Relaxed point defects in Mg3Si2Al6C8 (P21/c)

Each is one defect in a periodic cell, named by the atoms that it adds and removes. Nearby atoms may have rearranged, and its site needn't be the most stable one. Unless it was free, the lattice is the bulk crystal's, which may come from another functional.

One interstitial C atom (Al48C65Mg24Si16, charge +3, atomic moments summing to 0.5 μB), loosely relaxed in r2SCAN:
153
Lattice="0.0022 6.6266 -5.7066 0.0022 -6.6266 -5.7066 -22.3022 0 -0.0303" pbc="T T T"
Mg -22.262 0.765 -10.028
Mg -14.155 0.756 -9.981
Mg -8.16 0.742 -9.919
C -1.519 -0.959 -9.063
Si -16.232 -0.879 -9.085
Al -20.16 -0.791 -9.055
C -18.121 -0.85 -9.09
C -12.51 -0.779 -9.073
Al -10.296 -0.795 -9.081
Si -20.152 2.425 -9.074
C -18.252 2.467 -9.089
Al -16.213 2.54 -9.082
C -12.432 2.547 -9.081
Al -10.27 2.569 -9.081
Al -4.262 -0.875 -8.976
C -6.624 2.334 -9.036
Al -3.98 2.436 -8.989
C -6.606 -0.814 -8.916
C -1.598 2.511 -8.936
C -20.686 -2.577 -8.178
C -15.686 0.756 -8.191
C -9.8 0.885 -8.16
Al -6.079 -2.615 -8.085
Al -18.362 -2.5 -8.136
Si -2.125 -2.487 -8.099
C -15.606 -2.401 -8.068
Al -12.053 -2.439 -8.134
C -9.806 -2.444 -8.132
Al -2.116 0.734 -8.072
Al -18.015 0.816 -8.146
C -20.777 0.894 -8.064
Al -12.03 0.875 -8.142
C -4.078 -2.539 -8.035
Si -6.045 0.816 -8.017
C -4.153 0.78 -8.033
Mg -8.222 -4.381 -7.495
Mg -14.188 -4.09 -7.253
Mg -22.28 -4.155 -7.205
Mg -14.096 -0.773 -7.199
Mg -8.268 -0.729 -7.192
Mg -22.284 2.48 -7.187
Mg -22.269 -0.825 -7.135
Mg -14.112 2.53 -7.137
Mg -8.215 2.479 -7.117
Si -20.157 -5.758 -6.235
C -18.255 -5.779 -6.238
Al -16.219 -5.821 -6.205
C -6.657 -5.831 -6.22
C -12.422 -5.731 -6.195
Al -10.271 -5.75 -6.215
Al -20.173 -2.528 -6.206
C -18.119 -2.468 -6.234
C -1.642 -2.474 -6.209
Si -16.223 -2.431 -6.225
C -12.435 -2.423 -6.213
Al -10.298 -2.379 -6.23
C -18.256 0.845 -6.242
Al -16.218 0.799 -6.212
C -6.7 0.845 -6.209
Si -20.153 0.869 -6.233
C -12.526 0.885 -6.242
Al -10.309 0.899 -6.235
Al -20.164 4.092 -6.207
C -18.12 4.164 -6.241
Si -16.229 4.198 -6.234
C -12.501 4.197 -6.221
Al -10.291 4.189 -6.216
C -1.536 4.164 -6.212
Al -3.928 -5.88 -6.144
C -1.615 -5.944 -6.084
Al -3.835 -2.566 -6.144
C -1.623 0.69 -6.086
Al -3.907 0.759 -6.136
C -6.621 3.991 -6.083
Al -4.175 4.069 -6.126
C -6.982 -2.761 -6.019
C -8.228 -3.315 -5.642
Al -18.103 -4.128 -5.287
Al -12.325 -4.073 -5.271
C -15.637 -4.046 -5.336
C -9.373 -4.045 -5.322
C -20.694 -0.755 -5.33
Al -18.348 -0.815 -5.289
Al -12.055 -0.749 -5.259
C -9.814 -0.742 -5.254
Al -18.05 2.499 -5.297
Al -12.064 2.533 -5.28
C -9.813 2.536 -5.277
C -15.683 2.579 -5.337
Al -18.364 5.812 -5.289
Al -12.039 5.84 -5.262
C -20.676 5.874 -5.327
C -9.777 5.852 -5.266
Si -6.047 -4.354 -5.161
C -20.764 -4.222 -5.211
C -4.191 -4.204 -5.208
Al -2.072 -4.211 -5.171
C -15.612 -0.882 -5.217
C -4.08 -0.919 -5.206
Si -2.118 -0.896 -5.179
Al -6.077 -0.815 -5.187
C -20.77 2.402 -5.213
Si -6.06 2.384 -5.199
C -4.167 2.403 -5.186
Al -2.106 2.476 -5.214
C -15.605 5.738 -5.219
Al -6.055 5.743 -5.218
C -4.029 5.721 -5.172
Si -2.128 5.694 -5.186
Mg -8.27 0.858 -4.371
Mg -14.144 -2.371 -4.275
Mg -22.274 0.79 -4.342
Mg -14.117 0.861 -4.303
Mg -22.259 4.097 -4.275
Mg -8.238 4.122 -4.318
Mg -14.091 4.172 -4.34
Mg -22.265 -2.534 -4.233
Mg -8.22 -2.15 -3.905
C -1.561 -0.953 -3.358
Si -16.236 -0.855 -3.376
Al -20.168 -0.788 -3.354
C -18.125 -0.84 -3.382
C -12.511 -0.763 -3.351
C -6.678 2.324 -3.363
Si -20.155 2.426 -3.377
C -18.261 2.469 -3.388
Al -16.236 2.546 -3.376
C -12.54 2.537 -3.371
Al -10.333 2.547 -3.39
Al -4.147 -0.891 -3.29
Al -10.348 -0.738 -3.348
Al -3.926 2.426 -3.286
C -6.626 -0.818 -3.225
C -1.622 2.521 -3.242
C -20.682 -2.574 -2.474
C -15.684 0.769 -2.478
Al -18.361 -2.495 -2.437
C -15.605 -2.398 -2.368
Al -12.043 -2.422 -2.409
C -9.806 -2.406 -2.415
Al -2.106 0.742 -2.351
Al -18.036 0.823 -2.433
Si -6.031 0.771 -2.354
C -20.78 0.894 -2.36
Al -12.052 0.903 -2.407
C -9.839 0.9 -2.417
Al -6.035 -2.587 -2.327
C -4.025 -2.532 -2.327
Si -2.131 -2.505 -2.338
C -4.154 0.773 -2.344
Mg -14.105 -0.828 -1.484
Mg -22.274 -0.847 -1.398
Mg -8.21 -0.803 -1.353

One interstitial C atom (Al48C65Mg24Si16, charge -1, atomic moments summing to 0.5 μB), loosely relaxed in r2SCAN:
153
Lattice="0.0022 6.6266 -5.7066 0.0022 -6.6266 -5.7066 -22.3022 0 -0.0303" pbc="T T T"
Mg -22.264 0.695 -9.981
Mg -14.03 0.808 -9.984
Mg -8.24 0.854 -9.99
C -18.069 -0.91 -9.062
C -1.527 -0.86 -9.088
Al -20.099 -0.828 -9.116
C -18.175 2.395 -9.053
C -6.798 2.443 -9.084
Al -16.168 2.479 -9.105
Al -3.814 2.543 -9.085
Si -16.161 -0.954 -9.022
C -12.495 -0.843 -9.05
Al -10.265 -0.84 -9.048
Al -4.371 -0.779 -9.01
C -6.627 -0.719 -8.968
C -12.501 2.463 -9.034
Al -10.273 2.468 -9.031
Si -20.064 2.324 -8.945
C -1.679 2.602 -8.892
C -20.603 -2.612 -8.259
C -15.656 0.688 -8.162
Al -18.395 -2.561 -8.119
Al -12 -2.501 -8.107
C -9.804 -2.497 -8.104
C -4.087 -2.427 -8.071
Si -2.183 -2.37 -8.117
Al -17.895 0.748 -8.118
Al -12.008 0.805 -8.085
C -9.812 0.808 -8.086
Si -6.115 0.937 -8.115
C -4.211 0.902 -8.089
C -15.547 -2.473 -8.038
Al -6.095 -2.503 -7.998
C -20.758 0.821 -8.028
Al -2.185 0.814 -8.032
Mg -22.266 -4.123 -7.533
Mg -14.014 -4.119 -7.123
Mg -8.252 -4.127 -7.111
Mg -14.03 -0.888 -7.142
Mg -8.221 -0.847 -7.137
Mg -0.058 -0.77 -7.09
Mg -14.045 2.451 -7.147
Mg -8.235 2.49 -7.133
Mg -0.036 2.476 -7.14
Si -20.044 -5.934 -6.251
C -1.758 -2.279 -6.272
C -18.165 -5.881 -6.237
Al -16.142 -5.815 -6.198
C -12.513 -5.818 -6.193
Al -10.262 -5.814 -6.19
C -6.782 -5.695 -6.235
Al -20.331 -2.589 -6.243
C -18.103 -2.553 -6.227
Si -16.201 -2.529 -6.196
C -12.466 -2.501 -6.196
Al -10.277 -2.494 -6.193
Al -16.166 0.703 -6.173
Si -20.125 0.818 -6.221
C -18.218 0.77 -6.227
C -12.514 0.809 -6.186
Al -10.255 0.812 -6.182
C -6.632 0.922 -6.225
Al -4.264 0.854 -6.171
Al -20.118 4.077 -6.183
C -18.077 4.088 -6.227
Si -16.168 4.095 -6.246
C -12.496 4.123 -6.186
Al -10.262 4.134 -6.187
Al -4.318 4.178 -6.156
C -1.553 4.246 -6.207
C -1.668 -5.883 -6.109
Al -3.825 -5.697 -6.096
C -6.829 -2.54 -6.115
Al -3.861 -2.492 -6.135
C -1.546 0.795 -6.098
C -6.632 4.093 -6.109
C -21.786 -3.839 -5.491
Al -18.297 -4.203 -5.276
C -15.541 -4.104 -5.32
Al -18.394 -0.909 -5.295
C -20.646 -0.791 -5.306
Al -17.983 2.425 -5.284
C -15.647 2.503 -5.326
Al -17.962 5.735 -5.263
C -20.753 5.819 -5.339
Al -6.108 5.908 -5.256
Al -11.999 -4.165 -5.236
C -9.847 -4.157 -5.234
Si -6.13 -4.116 -5.238
C -4.3 -4.092 -5.211
Al -1.538 -4.021 -5.241
C -15.564 -0.974 -5.2
Al -6.112 -0.863 -5.245
Al -12.009 -0.842 -5.24
C -9.801 -0.838 -5.235
C -4.09 -0.79 -5.193
Si -2.193 -0.757 -5.212
C -20.715 2.355 -5.216
Al -12.011 2.463 -5.244
C -9.798 2.473 -5.247
Si -6.107 2.491 -5.19
C -4.204 2.512 -5.205
Al -2.179 2.531 -5.249
C -15.656 5.668 -5.201
Al -12.017 5.785 -5.247
C -9.792 5.787 -5.241
C -4.075 5.833 -5.204
Si -2.184 5.772 -5.196
C -20.473 -4.434 -5.094
Mg 0.004 0.797 -4.36
Mg -14.025 -2.524 -4.327
Mg -8.264 -2.524 -4.299
Mg -14.039 0.776 -4.276
Mg -14.023 4.11 -4.311
Mg -22.293 4.153 -4.346
Mg -8.2 4.151 -4.275
Mg -8.206 0.815 -4.25
Mg -22.273 -2.317 -4.039
C -18.081 -0.907 -3.388
Si -16.182 -0.94 -3.386
C -1.54 -0.856 -3.366
Si -20.085 2.371 -3.407
C -18.196 2.406 -3.376
C -6.699 2.441 -3.359
Al -20.112 -0.823 -3.321
C -12.49 -0.845 -3.335
Al -10.276 -0.84 -3.334
Al -4.352 -0.775 -3.286
Al -16.159 2.497 -3.348
C -12.507 2.467 -3.34
Al -10.257 2.472 -3.345
Al -4.027 2.529 -3.294
C -1.635 2.61 -3.274
C -6.625 -0.729 -3.249
C -20.617 -2.636 -2.459
C -15.662 0.697 -2.481
Al -18.292 -2.552 -2.425
C -15.575 -2.468 -2.359
Al -12.019 -2.503 -2.385
C -9.804 -2.495 -2.385
Al -6.11 -2.536 -2.395
C -4.077 -2.435 -2.356
Al -17.91 0.753 -2.437
Al -12.009 0.816 -2.387
C -9.818 0.818 -2.389
Al -2.166 0.817 -2.388
Si -2.185 -2.395 -2.321
C -20.718 0.853 -2.349
Si -6.1 0.904 -2.321
C -4.198 0.883 -2.316
Mg -14.044 -0.858 -1.482
Mg -8.218 -0.799 -1.441
Mg -0.046 -0.744 -1.318

One interstitial C atom (Al48C65Mg24Si16, charge -3, atomic moments summing to 0.4 μB), loosely relaxed in r2SCAN:
153
Lattice="0.0022 6.6266 -5.7066 0.0022 -6.6266 -5.7066 -22.3022 0 -0.0303" pbc="T T T"
Mg -8.2 0.788 -10.055
Mg -14.004 0.85 -9.96
Mg -0.04 0.829 -9.985
C -1.511 -0.904 -9.063
C -18.184 -0.821 -9.097
Si -16.286 -0.844 -9.106
Si -20.182 2.437 -9.069
Al -10.295 2.418 -9.08
C -6.622 2.407 -9.077
C -18.297 2.483 -9.064
C -12.468 2.474 -9.057
Al -10.285 -0.92 -9
Al -20.208 -0.807 -9.037
C -12.474 -0.836 -9.019
Al -4.244 -0.825 -9.001
C -6.526 -0.736 -8.99
Al -16.264 2.522 -9.026
Al -3.863 2.491 -9.003
C -1.6 2.56 -8.957
C -20.742 -2.558 -8.164
C -15.761 0.749 -8.184
Al -6.054 -2.555 -8.101
Al -18.225 -2.472 -8.122
C -9.426 -2.502 -8.148
C -15.81 -2.387 -8.071
Al -18.111 0.824 -8.127
C -4.125 0.839 -8.056
C -20.766 0.9 -8.052
Si -6.017 0.898 -8.118
C -4.012 -2.473 -8.038
Si -2.129 -2.441 -8.035
Al -12.007 0.816 -7.984
C -9.835 0.769 -8.013
Al -2.13 0.768 -7.999
Al -12.205 -2.469 -7.947
Mg -8.155 -0.789 -7.397
Mg -0.014 -4.092 -7.155
Mg -14.237 -0.762 -7.191
Mg -14.187 -4.199 -7.109
Mg -8.125 -4.188 -7.125
Mg -22.282 -0.818 -7.103
Mg -8.254 2.428 -7.077
Mg -0.023 2.446 -7.144
Mg -14.047 2.567 -7.123
C -6.505 0.923 -6.259
C -18.303 -5.767 -6.205
Al -16.264 -5.848 -6.165
C -12.467 -5.754 -6.191
Al -10.253 -5.763 -6.188
C -6.599 -5.759 -6.229
Al -3.897 -5.819 -6.158
Si -20.196 -5.72 -6.211
Al -20.168 -2.49 -6.196
C -18.18 -2.462 -6.207
C -13.237 -2.457 -6.185
Al -9.891 -2.453 -6.183
Si -16.282 -2.438 -6.2
C -1.449 -2.417 -6.233
Si -20.171 0.854 -6.197
C -18.292 0.864 -6.219
Al -16.249 0.856 -6.209
C -12.867 0.891 -6.206
Al -20.22 4.096 -6.194
C -12.467 4.143 -6.208
Al -10.3 4.121 -6.23
Al -3.986 4.116 -6.163
C -18.166 4.178 -6.211
Si -16.267 4.206 -6.199
C -1.576 4.197 -6.216
C -1.596 -5.889 -6.105
C -6.477 -2.645 -6.131
Al -4.38 -2.452 -6.113
C -11.703 -2.288 -6.098
Al -4.345 0.748 -6.128
C -1.43 0.737 -6.109
C -6.659 4.042 -6.089
Al -10.072 0.589 -6.017
Al -18.036 -4.121 -5.259
C -15.827 -4.064 -5.293
Al -12.096 -3.998 -5.294
C -20.723 -0.738 -5.311
Al -11.985 2.403 -5.266
C -9.799 2.447 -5.259
Al -18.123 2.516 -5.267
C -15.744 2.602 -5.305
Al -18.47 5.824 -5.281
Al -6.033 5.794 -5.268
C -20.705 5.888 -5.325
C -20.799 -4.203 -5.191
C -9.53 -4.226 -5.215
Si -6.005 -4.227 -5.216
C -4.119 -4.167 -5.202
Al -2.111 -4.074 -5.247
C -15.865 -0.856 -5.171
C -8.904 -0.882 -5.246
Al -6.665 -0.853 -5.205
C -3.925 -0.85 -5.206
Al -18.16 -0.796 -5.244
Si -2.097 -0.848 -5.232
Al -12.279 -0.705 -5.227
C -20.765 2.42 -5.187
Al -2.122 2.415 -5.246
Si -6.03 2.483 -5.209
C -4.136 2.459 -5.211
C -15.63 5.732 -5.202
Al -11.979 5.815 -5.237
C -9.803 5.777 -5.247
C -4.007 5.77 -5.2
Si -2.114 5.763 -5.182
Mg -22.278 -2.482 -4.296
Mg -22.287 0.79 -4.342
Mg -8.225 4.132 -4.34
Mg -14.026 4.158 -4.338
Mg -8.18 -2.755 -4.156
Mg -14.215 -2.435 -4.249
Mg -14.167 0.882 -4.25
Mg -0.039 4.09 -4.211
Mg -8.203 0.99 -4.116
Al -10.121 -0.825 -3.608
C -1.429 -0.908 -3.37
Al -20.183 -0.77 -3.369
Al -4.384 -0.83 -3.373
C -6.6 2.376 -3.376
C -18.3 2.483 -3.361
Al -16.271 2.547 -3.357
C -18.176 -0.826 -3.317
Si -16.287 -0.848 -3.307
C -12.737 -0.811 -3.321
Si -20.181 2.475 -3.34
C -12.46 2.509 -3.317
Al -3.902 2.488 -3.295
Al -10.273 2.565 -3.296
C -1.614 2.552 -3.255
C -6.518 -0.775 -3.183
C -20.692 -2.564 -2.462
C -9.827 -2.476 -2.463
Al -12.002 -2.429 -2.464
Al -18.426 -2.49 -2.404
C -4.003 -2.458 -2.369
Si -2.106 -2.414 -2.394
Al -2.11 0.749 -2.392
Al -18.101 0.846 -2.396
C -15.751 0.785 -2.438
Al -11.981 0.786 -2.43
C -9.806 0.807 -2.428
C -4.118 0.819 -2.362
Al -6.034 -2.554 -2.301
C -15.665 -2.405 -2.327
Si -6.001 0.848 -2.338
C -20.781 0.924 -2.342
Mg -8.255 -0.836 -1.476
Mg -22.296 -0.802 -1.434
Mg -14.056 -0.831 -1.446

One interstitial Mg atom (Al48C64Mg25Si16, charge +2), loosely relaxed in r2SCAN:
153
Lattice="0.0022 6.6266 -5.7066 0.0022 -6.6266 -5.7066 -22.3022 0 -0.0303" pbc="T T T"
Mg -13.994 0.762 -9.999
Mg -8.238 0.829 -9.98
Mg -0.084 0.807 -10.046
Si -16.205 -0.852 -9.094
C -1.56 -0.891 -9.094
Al -20.184 -0.82 -9.051
C -18.119 -0.828 -9.074
C -12.497 -0.831 -9.052
Al -10.266 -0.833 -9.05
C -6.719 2.414 -9.094
C -18.25 2.512 -9.099
Al -16.096 2.48 -9.075
C -12.534 2.486 -9.054
Al -10.252 2.485 -9.055
Al -4.336 -0.811 -9.015
C -6.638 -0.743 -8.974
Si -20.244 2.317 -8.961
Al -3.984 2.507 -9.014
C -1.659 2.574 -8.973
C -20.813 -2.563 -8.268
C -15.665 0.747 -8.187
Al -17.99 0.842 -8.152
Al -18.1 -2.491 -8.117
Al -12.012 -2.486 -8.097
C -9.797 -2.484 -8.099
Al -6.123 -2.529 -8.096
C -4.079 -2.46 -8.068
C -15.696 -2.421 -8.072
Si -2.189 -2.427 -8.08
Al -12 0.832 -8.102
C -9.818 0.829 -8.105
Al -2.189 0.794 -8.106
Si -6.11 0.885 -8.074
C -4.216 0.852 -8.068
C -20.804 0.831 -8.011
Mg -14.028 -4.151 -7.155
Mg -0.128 -4.144 -7.199
Mg -14.032 -0.81 -7.193
Mg -8.227 -0.808 -7.159
Mg -0.095 2.506 -7.165
Mg -8.236 -4.14 -7.126
Mg -0.107 -0.773 -7.121
Mg -13.968 2.523 -7.11
Mg -8.237 2.483 -7.131
Al -20.292 -2.49 -6.43
C -18.225 0.871 -6.253
Al -20.182 4.129 -6.301
Al -16.157 -5.919 -6.222
C -18.228 -5.821 -6.248
C -12.525 -5.805 -6.2
Al -10.257 -5.8 -6.198
Al -3.996 -5.807 -6.161
Si -20.153 -5.707 -6.203
C -6.718 -5.72 -6.239
C -18.15 -2.48 -6.176
Si -16.177 -2.471 -6.239
C -12.532 -2.483 -6.198
Al -10.263 -2.48 -6.199
Al -4.319 -2.493 -6.164
C -1.564 -2.405 -6.244
Si -20.151 0.771 -6.194
C -12.517 0.835 -6.199
Al -10.258 0.829 -6.198
Al -3.995 0.821 -6.163
Al -16.151 0.93 -6.231
C -6.719 0.905 -6.239
C -12.477 4.143 -6.213
Al -10.265 4.146 -6.208
Al -4.346 4.136 -6.161
C -1.543 4.222 -6.227
C -1.651 -5.876 -6.122
C -6.639 -2.564 -6.121
C -1.653 0.758 -6.125
C -18.087 4.145 -6.145
C -6.638 4.064 -6.123
Si -16.175 4.154 -6.087
Al -17.842 -4.224 -5.326
C -15.689 -4.084 -5.347
Al -12.01 -4.149 -5.253
C -9.826 -4.139 -5.254
C -20.742 -0.796 -5.29
Al -12.014 -0.82 -5.26
C -9.802 -0.828 -5.254
Al -17.883 -0.732 -5.326
C -15.511 2.576 -5.308
Al -18.426 5.807 -5.265
Al -11.995 5.796 -5.254
C -20.656 5.899 -5.34
C -20.748 -4.189 -5.173
Si -6.108 -4.188 -5.221
C -4.212 -4.154 -5.214
Al -2.178 -4.085 -5.24
C -15.707 -0.884 -5.226
Si -2.189 -0.877 -5.218
Al -6.122 -0.781 -5.243
C -4.079 -0.843 -5.213
C -20.652 2.388 -5.217
Si -6.112 2.436 -5.221
Al -18.381 2.488 -5.25
Al -11.987 2.488 -5.244
C -9.817 2.489 -5.247
C -4.216 2.474 -5.216
Al -2.19 2.543 -5.245
C -15.551 5.713 -5.183
C -9.796 5.798 -5.249
Al -6.128 5.85 -5.243
C -4.083 5.782 -5.211
Si -2.195 5.751 -5.213
Mg -19.314 -2.479 -4.325
Mg -13.982 -2.478 -4.341
Mg -8.224 -2.503 -4.306
Mg -0.039 -2.48 -4.253
Mg -8.24 0.837 -4.275
Mg -0.105 0.828 -4.342
Mg -14.007 0.868 -4.297
Mg -13.993 4.137 -4.323
Mg -8.234 4.121 -4.308
Mg -0.049 4.141 -4.255
C -18.14 -0.887 -3.388
C -1.565 -0.896 -3.384
C -12.527 -0.83 -3.355
Al -10.261 -0.83 -3.354
C -6.721 2.414 -3.386
Al -16.197 2.502 -3.423
Si -16.16 -0.85 -3.348
Al -4.323 -0.813 -3.309
C -6.64 -0.743 -3.268
Al -20.27 -0.636 -3.253
Si -20.179 2.468 -3.329
C -18.256 2.462 -3.342
C -12.515 2.486 -3.339
Al -10.263 2.487 -3.336
Al -3.995 2.503 -3.31
C -1.661 2.567 -3.275
C -20.759 -2.577 -2.515
C -15.684 0.742 -2.483
Al -11.996 -2.485 -2.413
C -9.796 -2.484 -2.406
Al -6.125 -2.527 -2.394
C -4.078 -2.458 -2.354
Si -2.183 -2.426 -2.363
Al -17.984 0.799 -2.435
Al -12.006 0.824 -2.396
C -9.823 0.822 -2.398
Al -2.191 0.779 -2.397
Si -6.111 0.883 -2.368
C -4.217 0.85 -2.36
Al -17.867 -2.508 -2.299
C -15.7 -2.424 -2.329
C -20.818 0.978 -2.304
Mg -8.23 -0.805 -1.457
Mg -13.993 -0.855 -1.447
Mg -0.085 -0.792 -1.354

One interstitial Al atom (Al49C64Mg24Si16, charge +3), loosely relaxed in r2SCAN:
153
Lattice="0.0022 6.6266 -5.7066 0.0022 -6.6266 -5.7066 -22.3022 0 -0.0303" pbc="T T T"
Mg 0.001 0.745 -10.107
Mg -14.032 0.819 -9.999
Mg -8.294 0.83 -9.989
Si -16.162 -0.868 -9.09
C -1.535 -0.901 -9.103
Al -20.029 -0.784 -9.147
C -18.057 -0.837 -9.106
C -12.5 -0.825 -9.058
Al -10.305 -0.828 -9.058
Si -20.068 2.388 -9.078
C -6.726 2.406 -9.086
C -18.199 2.455 -9.099
Al -16.152 2.535 -9.069
Al -4.326 -0.82 -9
C -6.631 -0.747 -8.969
C -12.51 2.482 -9.048
Al -10.296 2.477 -9.04
Al -3.941 2.494 -8.993
C -1.67 2.525 -8.92
C -20.67 -2.535 -8.207
C -15.656 0.75 -8.19
Al -18.187 -2.482 -8.137
Al -12.033 -2.482 -8.107
C -9.793 -2.477 -8.102
Al -6.149 -2.526 -8.1
C -15.608 -2.409 -8.071
Si -2.157 -2.417 -8.071
Al -17.925 0.814 -8.141
Al -12.028 0.827 -8.094
C -9.806 0.821 -8.094
C -20.726 0.882 -8.088
Si -6.13 0.881 -8.118
C -4.053 -2.459 -8.027
C -4.197 0.842 -8.049
Al -2.167 0.753 -8.01
Mg -22.154 -0.865 -7.716
Mg -14.037 -0.833 -7.183
Mg -8.304 -0.818 -7.195
Mg -22.278 -4.111 -7.109
Mg -14.029 -4.119 -7.143
Mg -8.28 -4.143 -7.112
Mg -22.265 2.432 -7.078
Mg -14.029 2.513 -7.146
Mg -8.284 2.477 -7.117
C -18.224 -5.773 -6.25
C -18.08 4.149 -6.254
Si -16.177 4.177 -6.254
Si -20.115 -5.764 -6.234
Al -16.144 -5.822 -6.234
C -12.517 -5.795 -6.2
Al -10.289 -5.799 -6.196
C -6.7 -5.719 -6.222
Al -20.113 -2.528 -6.219
C -18.094 -2.474 -6.23
C -12.499 -2.483 -6.199
Al -10.295 -2.479 -6.2
Si -16.179 -2.446 -6.231
C -1.494 -2.314 -6.182
C -18.222 0.847 -6.241
Al -16.144 0.803 -6.219
C -12.516 0.827 -6.193
Al -10.283 0.823 -6.188
Al -4.446 0.837 -6.159
Si -20.104 0.886 -6.242
C -6.632 0.915 -6.226
Al -20.1 4.119 -6.213
C -12.492 4.139 -6.201
Al -10.292 4.144 -6.202
Al -4.316 4.139 -6.155
C -1.538 4.213 -6.235
C -1.636 -5.881 -6.12
Al -3.996 -5.806 -6.149
C -6.639 -2.587 -6.114
Al -4.456 -2.504 -6.147
C -6.631 4.067 -6.101
C -1.47 0.663 -6.027
C -20.644 -0.735 -5.355
C -20.7 5.88 -5.359
Al -17.941 -4.137 -5.293
C -15.661 -4.057 -5.339
Al -18.147 -0.814 -5.284
Al -12.034 -0.827 -5.252
Al -17.951 2.498 -5.294
Al -2.19 2.495 -5.251
C -15.658 2.57 -5.341
Al -18.123 5.812 -5.317
Al -12.032 5.801 -5.258
C -20.762 -4.231 -5.207
Si -6.119 -4.209 -5.197
Al -12.022 -4.142 -5.246
C -9.819 -4.14 -5.244
C -4.198 -4.146 -5.195
Al -2.171 -4.092 -5.229
C -15.643 -0.899 -5.215
C -9.769 -0.83 -5.247
Al -6.258 -0.823 -5.199
C -4.218 -0.829 -5.201
Si -2.449 -0.835 -5.218
Al -0.247 -0.839 -5.223
C -20.735 2.436 -5.213
Al -12.022 2.481 -5.246
C -9.804 2.485 -5.244
Si -6.132 2.493 -5.172
C -4.2 2.474 -5.198
C -15.622 5.728 -5.232
Si -2.183 5.75 -5.22
C -9.79 5.799 -5.25
Al -6.128 5.848 -5.236
C -4.07 5.782 -5.195
Mg -22.263 4.202 -4.415
Mg -8.313 -2.556 -4.288
Mg -14.039 -2.476 -4.318
Mg -14.039 0.809 -4.282
Mg -14.034 4.142 -4.339
Mg -8.294 4.141 -4.305
Mg -8.303 0.863 -4.229
Mg -22.244 -3.004 -3.963
Mg -22.29 1.345 -4.02
C -1.494 -0.925 -3.475
Si -16.193 -0.879 -3.362
Al -20.143 -0.778 -3.365
C -18.108 -0.839 -3.376
C -6.719 2.418 -3.364
Si -20.072 2.495 -3.367
C -18.204 2.483 -3.388
Al -16.15 2.524 -3.369
C -12.494 -0.826 -3.349
Al -10.288 -0.833 -3.347
Al -4.465 -0.812 -3.278
C -12.515 2.487 -3.344
Al -10.292 2.494 -3.336
Al -3.966 2.504 -3.287
C -6.641 -0.747 -3.222
C -1.65 2.581 -3.24
C -20.643 -2.594 -2.476
C -15.666 0.747 -2.491
Al -6.15 -2.556 -2.363
Al -18.31 -2.503 -2.45
Al -12.028 -2.485 -2.402
C -9.791 -2.49 -2.397
C -15.581 -2.408 -2.37
C -4.062 -2.447 -2.358
Al -17.966 0.827 -2.444
Al -12.021 0.831 -2.395
C -9.814 0.83 -2.393
C -4.2 0.842 -2.355
Al -2.169 0.769 -2.375
C -20.76 0.938 -2.365
Si -2.166 -2.449 -2.348
Si -6.119 0.9 -2.339
Mg -14.035 -0.833 -1.48
Mg -22.265 -0.813 -1.409
Mg -8.27 -0.807 -1.447
